Relaxed crystal structures

Na2Sr2Pd (I4/mmm), relaxed in r2SCAN:
{"group": "I4/mmm", "cell": {"a": 3.799, "c": 24.918}, "sites": [["Pd", "2a", 0, 0, 0], ["Sr", "4e", 0, 0, 0.4284], ["Na", "4e", 0, 0, 0.1968]]}

Na2Sr2Hg (I4/mmm), relaxed in r2SCAN:
{"group": "I4/mmm", "cell": {"a": 4.02, "c": 23.821}, "sites": [["Hg", "2a", 0, 0, 0], ["Sr", "4e", 0, 0, 0.4212], ["Na", "4e", 0, 0, 0.2011]]}

Li2Sr2Hg (I4/mmm), relaxed in r2SCAN:
{"group": "I4/mmm", "cell": {"a": 4.001, "c": 19.907}, "sites": [["Hg", "2a", 0, 0, 0], ["Sr", "4e", 0, 0, 0.4044], ["Li", "4e", 0, 0, 0.2194]]}

K2Sr2Hg (I4/mmm), relaxed in r2SCAN:
{"group": "I4/mmm", "cell": {"a": 4.103, "c": 29.962}, "sites": [["Hg", "2a", 0, 0, 0], ["Sr", "4e", 0, 0, 0.438], ["K", "4e", 0, 0, 0.1844]]}

Sr2Mg2Hg (I4/mmm), relaxed in r2SCAN:
{"group": "I4/mmm", "cell": {"a": 3.942, "c": 20.307}, "sites": [["Hg", "2a", 0, 0, 0], ["Sr", "4e", 0, 0, 0.4045], ["Mg", "4e", 0, 0, 0.2147]]}

Na2Sr2Hg (I4/mmm), relaxed in PBEsol:
{"group": "I4/mmm", "cell": {"a": 3.976, "c": 23.192}, "sites": [["Hg", "2a", 0, 0, 0], ["Sr", "4e", 0, 0, 0.4199], ["Na", "4e", 0, 0, 0.2012]]}

Na2Sr2Tl (I4/mmm), relaxed in PBEsol:
{"group": "I4/mmm", "cell": {"a": 4.077, "c": 22.611}, "sites": [["Tl", "2a", 0, 0, 0], ["Sr", "4e", 0, 0, 0.4158], ["Na", "4e", 0, 0, 0.2047]]}

Sr2CaCd2 (I4/mmm), relaxed in PBEsol:
{"group": "I4/mmm", "cell": {"a": 3.934, "c": 21.612}, "sites": [["Ca", "2a", 0, 0, 0], ["Cd", "4e", 0, 0, 0.4186], ["Sr", "4e", 0, 0, 0.1737]]}

Sr2CaHg2 (I4/mmm), relaxed in PBEsol:
{"group": "I4/mmm", "cell": {"a": 3.879, "c": 21.483}, "sites": [["Ca", "2a", 0, 0, 0], ["Hg", "4e", 0, 0, 0.4168], ["Sr", "4e", 0, 0, 0.1717]]}

Na2Sr2Hg (P4/nmm), relaxed in r2SCAN:
{"group": "P4/nmm", "origin": 2, "cell": {"a": 4.019, "c": 23.825}, "sites": [["Sr", "2c", 0.25, 0.25, 0.0721], ["Hg", "2c", 0.25, 0.25, 0.8479], ["Sr", "2c", 0.25, 0.25, 0.2306], ["Na", "2c", 0.25, 0.25, 0.6476], ["Na", "2c", 0.25, 0.25, 0.4505]]}

Na2Sr2Hg (P4/mmm), relaxed in r2SCAN:
{"group": "P4/mmm", "cell": {"a": 4.05, "c": 23.344}, "sites": [["Sr", "1a", 0, 0, 0], ["Hg", "2h", 0.5, 0.5, 0.0878], ["Sr", "2g", 0, 0, 0.1638], ["Na", "2h", 0.5, 0.5, 0.2862], ["Na", "2g", 0, 0, 0.3808], ["Sr", "1d", 0.5, 0.5, 0.5]]}

Na2Sr2Hg (P4/mmm), relaxed in PBEsol:
{"group": "P4/mmm", "cell": {"a": 3.97, "c": 23.331}, "sites": [["Na", "1a", 0, 0, 0], ["Sr", "2h", 0.5, 0.5, 0.1211], ["Hg", "2g", 0, 0, 0.2011], ["Sr", "2h", 0.5, 0.5, 0.2811], ["Na", "2g", 0, 0, 0.4018], ["Na", "1d", 0.5, 0.5, 0.5]]}

Sr2Ca2Hg (I4/mmm), relaxed in r2SCAN:
{"group": "I4/mmm", "cell": {"a": 4, "c": 25.513}, "sites": [["Hg", "2a", 0, 0, 0], ["Sr", "4e", 0, 0, 0.4256], ["Ca", "4e", 0, 0, 0.1957]]}
